Relaxed surfaces of Zr5Sc2O13 (R3)

Miller indices refer to the conventional cell with roughly a = 9.6 Å, c = 17.4 Å. A slab's termination, or an adsorbate's site, needn't be the most stable one. Unless it was free, the lattice is the bulk crystal's, which may come from another functional.

A (0001) slab (52 O, 8 Sc and 20 Zr atoms), relaxed in r2SCAN with the first 37 atoms held:
80
Lattice="9.5546 0 0 -4.7773 8.2745 0 0 0 25.4493" pbc="T T F"
O 7.381 0.341 10.553
O 1.382 1.712 10.553
O 4.777 2.758 10.647
O 5.569 6.222 10.553
Zr -0.687 1.895 11.043
Zr 3.48 6.732 11.043
Zr -2.793 7.922 11.043
Sc 0 5.516 11.246
Zr 5.518 0.843 11.349
Zr 2.749 3.075 11.349
Zr 6.066 4.357 11.349
O 0 0 11.694
O 3.418 1 11.834
O 6.98 2.46 11.834
O 3.934 4.815 11.834
O 0.989 3.888 12.167
O -1.904 5.474 12.167
O 0.915 7.187 12.167
O -0.525 1.915 13.283
O 3.381 6.863 13.283
O -2.857 7.771 13.283
O 5.454 1.144 13.52
O 3.041 2.979 13.52
O 5.836 4.151 13.52
Zr 3.35 0.898 14.042
Zr 7.102 2.452 14.042
Zr 3.88 4.925 14.042
Sc 0.866 3.373 14.142
Sc -2.289 5.838 14.142
Sc 1.423 7.338 14.142
Zr 0 0 14.177
O -1.108 4.082 14.646
O 1.796 5.274 14.646
O -0.689 7.193 14.646
O 7.598 0.554 14.931
O 1.458 1.418 14.931
O 5.276 6.303 14.931
O 3.417 1.317 7.578
O 6.706 2.301 7.578
O 4.209 4.657 7.578
O 0.684 3.826 7.706
O -1.806 5.77 7.706
O 1.122 6.954 7.706
Zr -1.381 3.71 8.245
Zr 2.255 5.223 8.245
Zr -0.874 7.616 8.245
Sc 7.184 0.358 8.464
Sc 1.496 1.874 8.464
Zr 4.777 2.758 8.463
Sc 5.652 6.042 8.464
O -0.637 1.649 8.818
O 3.668 6.899 8.818
O -3.031 8.002 8.818
O 5.292 0.756 9.208
O 2.786 3.313 9.208
O 6.254 4.205 9.208
O -0.858 3.87 10.172
O 1.855 5.596 10.172
O -0.997 7.083 10.172
O 3.817 1.093 16.022
O 6.7 2.759 16.022
O 3.815 4.423 16.022
O 0 0 16.305
O 0.822 3.514 16.256
O -2.145 5.805 16.256
O 1.323 7.23 16.256
Zr -1.19 3.916 16.78
Zr 1.981 5.286 16.78
Zr -0.791 7.348 16.78
Zr 7.484 0.442 17.065
Zr 1.418 1.572 17.065
Zr 5.43 6.261 17.065
Sc 4.777 2.758 17.309
O 0 5.516 17.613
O -0.712 2.058 17.675
O 3.351 6.629 17.675
O -2.639 7.862 17.675
O 5.821 1.049 17.931
O 2.775 2.709 17.931
O 5.736 4.516 17.931

A (0001) slab (52 O, 8 Sc and 20 Zr atoms), relaxed in r2SCAN with the first 37 atoms held:
80
Lattice="9.5546 0 0 -4.7773 8.2745 0 0 0 25.503" pbc="T T F"
O 3.381 1.346 10.572
O 6.698 2.255 10.572
O 4.253 4.673 10.572
O 0.677 3.903 10.81
O -1.736 5.737 10.81
O 1.059 6.909 10.81
Zr -1.428 3.656 11.332
Zr 2.325 5.21 11.332
Zr -0.897 7.683 11.332
Sc 7.265 0.322 11.431
Sc 1.423 1.821 11.431
Sc 5.643 6.131 11.431
Zr 4.777 2.758 11.467
O -0.689 1.677 11.936
O 3.67 6.84 11.936
O -2.981 8.033 11.936
O 5.276 0.787 12.22
O 2.821 3.312 12.22
O 6.235 4.176 12.22
O -0.864 3.877 13.283
O 1.852 5.588 13.283
O -0.988 7.084 13.283
O 7.381 0.341 13.625
O 1.382 1.712 13.625
O 5.569 6.222 13.625
O 4.777 2.758 13.72
Zr -0.687 1.895 14.115
Zr 3.48 6.732 14.115
Zr -2.793 7.922 14.115
Sc 0 5.516 14.319
Zr 5.518 0.843 14.421
Zr 2.749 3.075 14.421
Zr 6.066 4.357 14.421
O 0 0 14.766
O 3.418 1 14.907
O 6.98 2.46 14.907
O 3.934 4.815 14.907
O 5.971 0.449 7.561
O 2.181 2.879 7.561
O 6.18 4.946 7.561
O -0.766 1.883 7.656
O 3.529 6.67 7.656
O -2.764 7.996 7.656
O 0 5.516 7.866
Sc 0 0 8.248
Zr 3.026 1.303 8.47
Zr 6.913 1.969 8.47
Zr 4.393 5.003 8.47
Zr 0.587 3.569 8.564
Zr -1.98 5.981 8.564
Zr 1.393 6.998 8.564
O 4.777 2.758 8.722
O -1.485 3.815 9.187
O 2.216 5.081 9.187
O -0.731 7.653 9.187
O 7.685 0.191 9.478
O 1.1 1.523 9.478
O 5.547 6.56 9.478
O 1.058 3.946 15.306
O -1.889 5.385 15.306
O 0.831 7.218 15.306
O -0.461 1.994 16.249
O 3.281 6.878 16.249
O -2.819 7.677 16.249
O 5.42 1.174 16.684
O 3.083 2.994 16.684
O 5.828 4.107 16.684
Zr 0 0 17.04
Zr 3.281 0.796 17.024
Zr 7.224 2.444 17.024
Zr 3.826 5.035 17.024
Sc 0.928 3.419 17.229
Sc -2.281 5.761 17.229
Sc 1.353 7.369 17.229
O -1.211 3.994 17.785
O 1.924 5.229 17.785
O -0.713 7.326 17.785
O 7.683 0.583 17.904
O 1.441 1.329 17.904
O 5.208 6.362 17.904

A (3-2-12) slab (104 O, 16 Sc and 40 Zr atoms), relaxed in r2SCAN with the first 78 atoms held:
160
Lattice="12.4562 0 0 2.926 12.4749 0 0 0 25.8679" pbc="T T F"
O 9.099 1.401 10.634
O 5.875 3.834 10.572
O 9.346 5.216 10.637
O 12.113 6.963 10.555
O 9.598 8.784 10.584
O 6.077 10.351 10.644
O 9.226 12.016 10.608
O 2.783 8.915 10.696
O 15.155 12.184 10.845
O 12.348 3.395 10.92
O 5.798 6.767 10.914
O 2.953 5.22 11.226
Zr 13.145 8.812 11.19
Sc 7.248 5.182 11.264
Zr 13.089 12.185 11.337
Zr 7.118 1.417 11.385
Zr 7.192 12.087 11.438
Sc 4.005 3.401 11.463
Zr 10.252 3.433 11.476
Zr 13.32 5.312 11.454
Sc 3.736 7.096 11.454
Zr 6.907 8.574 11.459
Zr 4.014 10.587 11.466
O 4.977 1.519 11.618
Zr 10.207 7.029 11.572
Zr 0.7 1.542 11.664
Sc 10.192 10.409 11.675
O 5.107 12.435 11.915
O 8.14 3.321 11.998
O 8.186 6.987 12.092
O 11.087 1.561 12.211
O 11.298 5.276 12.24
O 4.851 8.828 12.217
O 2.136 2.847 12.303
O 14.061 7.194 12.303
O 8.081 10.318 12.251
O 11.194 12.256 12.315
O 13.716 10.39 12.356
O 11.398 8.63 12.484
O 6.855 5.143 13.384
O 6.985 1.585 13.497
O 4.47 3.406 13.526
O 3.673 10.931 13.514
O 10.111 3.538 13.638
O 13.406 4.973 13.586
O 4.099 6.638 13.55
O 6.898 8.498 13.576
O 7.145 12.313 13.579
O 10.027 6.806 13.787
O 0.671 1.389 13.856
O 10.146 10.492 13.863
Zr 8.017 3.434 14.132
Sc 5.047 12.279 14.206
O 13.208 12.317 14.168
Zr 7.962 6.807 14.279
Zr 4.917 8.514 14.327
Sc 11.065 1.718 14.396
Zr 1.78 3.196 14.401
Zr 11.343 5.209 14.408
Zr 2.065 6.709 14.38
Zr 8.051 10.53 14.418
Sc 14.26 10.497 14.405
Zr 11.118 12.409 14.396
Zr 5.08 1.651 14.514
Sc 5.064 5.031 14.617
O 2.775 8.616 14.56
Zr 10.955 8.639 14.606
O 12.436 7.057 14.857
O 5.939 10.418 14.94
O 3.059 1.609 15.034
O 8.933 1.816 15.245
O 12.18 3.45 15.159
O 2.954 4.94 15.193
O 8.886 8.658 15.154
O 12.391 9.944 15.245
O 9.096 12.373 15.182
O 8.588 5.012 15.298
O 6.066 6.878 15.257
O 13.931 6.609 7.361
O 1.898 3.357 7.544
O 4.952 1.725 7.612
O 8.487 3.221 7.587
O 5.066 12.245 7.553
O 14.456 10.582 7.707
O 11.683 1.573 7.754
O 4.774 5.152 7.794
O 11.39 5.007 7.904
O 5.048 8.767 7.914
O 11.174 8.921 7.919
O 10.962 12.209 7.988
O 8.079 10.584 8.077
Zr 2.923 1.635 8.23
Zr 2.623 5.201 8.198
O 9.79 6.864 8.423
Zr 12.108 6.967 8.366
Sc 12.371 10.52 8.391
Sc 5.999 0.032 8.526
Zr 9.371 4.831 8.521
Zr 6.04 10.683 8.51
Zr 9.02 1.507 8.566
Zr 5.716 3.46 8.618
Sc 9.195 8.762 8.614
Zr 2.997 8.996 8.615
Zr 15.287 12.398 8.59
Sc 12.392 3.294 8.664
Zr 5.715 6.876 8.794
O 7.188 5.329 8.904
O 13.397 8.632 9.096
O 3.654 6.978 9.243
O 13.285 12.311 9.217
O 6.983 1.803 9.293
O 4.011 10.663 9.318
O 3.904 0.067 9.415
O 3.75 3.186 9.39
O 10.296 3.174 9.394
O 13.496 5.119 9.42
O 7.232 8.228 9.351
O 1.229 1.499 9.539
O 11.958 10.466 10.449
O 6.274 3.298 15.416
O 4.565 12.281 16.306
O 11.354 1.272 16.423
O 4.684 8.684 16.388
O 11.275 12.042 16.432
O 1.816 3.198 16.509
O 11.018 5.505 16.474
O 2.076 6.888 16.533
O 14.466 10.565 16.503
O 7.954 10.654 16.559
O 4.945 1.436 16.679
O 4.957 5.159 16.836
O 10.986 8.409 16.769
Sc 12.495 6.896 17.051
Zr 5.772 10.597 17.176
Zr 9.308 12.205 17.228
Zr 9.384 1.311 17.321
Zr 2.818 1.415 17.258
Zr 12.25 3.175 17.296
Zr 2.801 4.899 17.263
Sc 9.028 5.084 17.258
O 8.163 6.915 17.31
Sc 8.848 8.891 17.273
Zr 12.27 10.282 17.266
Zr 5.855 7.175 17.356
Zr 5.856 3.269 17.458
Sc 15.252 12.191 17.503
Zr 2.926 8.761 17.564
O 10.191 3.174 17.818
O 7.303 1.493 17.881
O 13.251 5.017 17.938
O 6.724 8.918 17.99
O 7.368 4.319 18.062
O 13.339 8.69 18.069
O 10.117 10.511 18.065
O 0.796 1.62 18.193
O 3.8 3.252 18.153
O 3.927 10.424 18.247
O 13.119 12.133 18.206
O 6.421 12.229 18.167
O 4.081 7.255 18.388

A (02-21) slab (78 O, 12 Sc and 30 Zr atoms), relaxed in r2SCAN with the first 43 atoms held:
120
Lattice="9.5546 0 0 -4.7773 11.8895 0 0 0 27.0242" pbc="T T F"
Sc 0 1.488 11.524
O -0.525 9.538 11.475
O 5.276 5.255 11.614
O 7.65 2.374 11.779
Sc 7.265 4.379 11.883
O 3.418 7.917 12.03
Zr 5.518 7.408 12.07
O 3.934 1.897 12.343
O 5.454 9.59 12.28
O 1.458 11.026 12.342
O -2.174 6.517 12.374
O 1.796 4.739 12.548
Zr 3.35 10.041 12.641
Zr 6.066 1.319 12.676
Zr 3.88 4.07 12.748
O 8.691 0.1 12.879
O 0 7.549 12.97
Zr 1.985 6.833 13.161
O -1.957 10.825 13.182
O 0.989 2.006 13.321
O 5.836 3.383 13.38
Zr 0 9.964 13.546
O -1.108 4.463 13.709
O 3.789 5.829 13.784
O 1.921 8.977 13.828
Zr 2.749 1.021 13.923
O 4.777 0.266 14.068
O 5.693 7.756 14.137
Sc 0.866 3.807 14.281
Zr -1.297 6.557 14.319
Sc -3.354 9.712 14.449
O 3.041 3.111 14.52
O 6.98 1.351 14.634
O 0.792 5.962 14.702
O -1.396 8.766 14.711
O 4.089 10.169 14.707
Zr 8.867 0.45 15
O -3.395 11.82 15.064
Zr 7.102 3.497 15.154
O 6.629 5.482 15.239
O -0.525 2.633 15.5
Sc 4.777 6.473 15.549
O 0.499 10.24 15.638
O -2.381 9.281 7.341
O 0.259 0.126 7.451
O 7.991 2.896 7.931
Sc -2.679 11.262 8.049
Sc -0.51 8.951 8.137
O 6.177 6.039 8.204
O 4.06 8.835 8.171
O 2.385 1.395 8.399
Zr 0.424 2.178 8.45
O 0.496 4.329 8.379
O 1.959 11.809 8.528
Zr 5.961 8.123 8.601
Zr -1.394 5.017 8.702
Zr 3.81 10.916 8.676
O 4.86 2.82 8.801
O -0.958 7.145 8.785
O 1.251 8.973 8.998
O 2.926 5.864 9.145
Zr 6.646 1.948 9.163
O -0.967 10.67 9.158
O -3.774 10.328 9.428
Zr 4.804 5.021 9.548
O 8.798 0.979 9.677
O 6.763 4.066 9.871
Zr 2.828 7.869 9.853
O 4.802 7.199 10.053
Zr 3.401 1.84 10.201
Sc 0.953 10.745 10.236
O 1.089 2.747 10.296
Sc 1.478 4.813 10.321
O -2.583 8.256 10.52
O 3.051 10.061 10.469
O 5.376 0.92 10.55
O 3.396 3.832 10.647
O -0.68 5.235 10.625
O 1.334 6.912 10.921
O 2.062 0.424 10.997
Zr -0.727 7.347 11.099
Zr -2.467 10.351 11.208
O 2.791 7.344 15.64
Sc 2.48 9.349 15.9
O 3.352 1.12 16.011
Zr 5.297 0.343 16.365
O 5.449 2.664 16.364
O 1.436 4.127 16.362
O -0.761 6.874 16.369
O 2.58 11.457 16.43
O -2.937 9.684 16.538
O 3.779 5.168 16.699
Zr 3.326 3.126 16.799
Zr 1.422 6.226 16.822
Zr -0.885 9.08 16.856
O -0.082 0.696 17.028
O 7.593 3.969 17.116
Zr -2.888 11.814 17.305
O 5.679 6.847 17.364
O 1.152 8.443 17.491
O 3.832 9.184 17.466
Zr 0.009 3.004 17.563
O -0.888 11.052 17.555
O 1.873 2.084 17.91
Zr -1.812 6.011 18.043
O 6.068 0.892 18.191
Sc 6.26 2.974 18.349
O -0.009 5.121 18.275
Sc 5.771 8.871 18.322
Zr 7.964 0.072 18.384
O -1.787 8.071 18.477
O 4.289 3.598 18.601
Zr 4.475 5.733 18.609
O 2.486 6.428 18.588
O -3.773 10.859 18.774
O 8.259 2.088 18.892
Zr 2.742 8.562 18.959
O 6.397 5.05 19.205
O 4.503 7.723 19.579
O 2.642 10.457 19.58

A (3-1-21) slab (104 O, 16 Sc and 40 Zr atoms), relaxed in r2SCAN with the first 58 atoms held:
160
Lattice="7.9918 0 0 1.1509 18.586 0 0 0 27.0751" pbc="T T F"
O 4.877 5.852 11.367
O 2.206 5.306 11.628
Zr 4.488 14.78 11.57
O 5.239 16.766 11.629
O 4.43 9.361 11.742
Sc 5.143 11.431 11.706
O 3.543 12.911 11.98
O 2.777 16.158 12.039
Sc 1.749 3.3 12.118
O 1.912 8.998 12.125
Zr 3.566 18.147 12.052
Sc 1.133 6.952 12.193
O 1.152 12.181 12.201
Zr 7.553 13.691 12.476
O 8.22 15.738 12.507
O 1.416 1.258 12.597
O 7.475 8.333 12.637
Zr 8.186 10.296 12.645
O 6.721 0.715 12.837
Zr 6.791 17.354 13.012
O 4.135 0.358 13.132
O 3.63 3.533 13.073
O 6.123 4.218 13.075
O 5.232 7.456 13.223
O 5.88 14.606 13.209
Zr 5.194 2.241 13.313
O 6.757 11.829 13.29
Zr 4.396 5.519 13.419
O 2.761 7.041 13.656
Zr 3.436 9.112 13.664
O 4.251 11.121 13.682
Zr 2.62 12.612 13.829
Sc 1.828 15.895 13.995
O 1.112 3.454 14.129
O 8.271 6.286 14.058
O 1.806 10.615 14.063
O 2.887 17.771 14.108
O 8.833 13.833 14.219
O 3.361 14.553 14.164
Zr 0.235 0.763 14.333
O 8.308 17.424 14.445
Zr 6.769 7.766 14.648
O 7.519 9.752 14.706
O 5.638 16.878 14.706
O 6.711 2.347 14.82
Sc 7.423 4.417 14.784
O 5.823 5.897 15.058
O 5.057 9.144 15.117
Zr 5.846 11.133 15.13
O 4.192 1.984 15.203
Sc 5.18 14.872 15.196
O 3.433 5.167 15.279
Sc 4.564 18.524 15.271
Zr 1.841 6.677 15.554
O 2.508 8.725 15.585
O 1.764 1.319 15.715
Zr 2.475 3.282 15.723
O 4.848 12.83 15.675
O 5.016 2.944 7.319
O 6.784 6.639 7.416
Zr 5.542 4.762 7.668
O 4.194 6.271 7.788
O 5.978 10.142 7.775
O 5.228 13.381 7.916
O 2.497 1.782 8.04
Zr 5.29 8.189 8.027
Sc 4.301 11.571 8.047
O 4.527 17.003 8.034
O 3.552 9.379 8.112
O 2.689 12.898 8.104
Zr 3.666 14.939 8.36
O 2.139 16.398 8.614
O 1.718 5.085 8.665
Sc 2.946 18.362 8.748
O 7.234 4.458 8.847
O 0.149 1.268 8.865
O 7.97 12.317 8.872
Zr 1.104 3.031 9.015
Zr 8.11 6.405 8.994
O 5.594 0.58 9.07
Zr 4.21 2.104 9.079
O 7.473 15.918 9.054
Sc 7.466 10.418 9.158
Sc 6.781 13.952 9.176
O 6.919 8.249 9.412
O 4.704 4.273 9.45
Zr 5.922 17.251 9.531
O 5.144 15.232 9.702
Zr 3.274 5.811 9.84
O 4.417 7.7 9.833
O 1.783 7.411 9.92
O 1.367 10.449 9.863
Zr 1.791 12.587 9.941
O 3.9 11.263 9.971
O 3.263 0.18 10.127
Zr 2.982 9.312 10.117
O 2.841 14.466 10.108
O 2.63 2.971 10.292
Zr 1.11 16.124 10.417
Zr 7.062 0.932 10.564
O 8.444 14.085 10.599
O 1.951 18.122 10.611
O 8.046 3.034 10.894
Sc 6.306 4.247 10.916
O 7.451 6.178 10.95
O 6.017 13.224 11.005
O 7.52 17.623 10.953
O 5.48 2.329 11.075
O 6.841 10.413 11.062
Zr 5.899 7.735 11.307
Zr 1.123 10.366 15.954
O 2.113 12.206 16.072
O 1.481 15.758 16.228
O 7.541 11.776 16.349
O 7.419 0.524 16.365
O 0.987 4.899 16.37
O 8.171 7.778 16.373
O 6.974 15.111 16.41
Zr 8.703 13.825 16.562
O 6.548 4.03 16.699
Zr 7.888 17.141 16.681
O 5.003 0.024 16.765
Zr 5.832 1.98 16.796
O 4.434 15.229 16.998
Sc 4.092 8.892 17.071
O 4.161 3.589 17.173
Zr 5.2 5.516 17.201
O 3.712 17.926 17.171
O 3.049 6.75 17.325
O 5.573 7.592 17.331
O 5.081 10.697 17.323
O 1.847 2.864 17.643
O 2.44 10.167 17.556
Zr 1.025 0.783 17.749
Zr 3.401 12.271 17.934
Sc 2.835 16.034 17.916
O 2.253 13.962 17.98
Zr 8.162 4.167 18.146
Sc 7.395 7.803 18.226
Sc 6.663 11.718 18.215
O 1.359 17.52 18.178
O 7.49 2.245 18.28
O 7.548 13.54 18.306
Zr 5.886 14.963 18.289
O 6.961 5.797 18.45
O 6.789 16.812 18.443
O 7.859 9.984 18.627
Zr 5.141 18.215 18.577
O 4.853 1.69 18.758
O 5.067 13.017 18.776
Zr 3.391 3.101 18.937
O 4.28 5.122 19.191
Zr 2.747 6.542 19.246
O 2.463 1.019 19.268
O 4.405 16.383 19.269
O 3.482 8.485 19.388
Zr 1.846 9.736 19.385
O 1.69 4.704 19.457
O 1.015 7.665 19.485
O 2.618 11.519 19.673
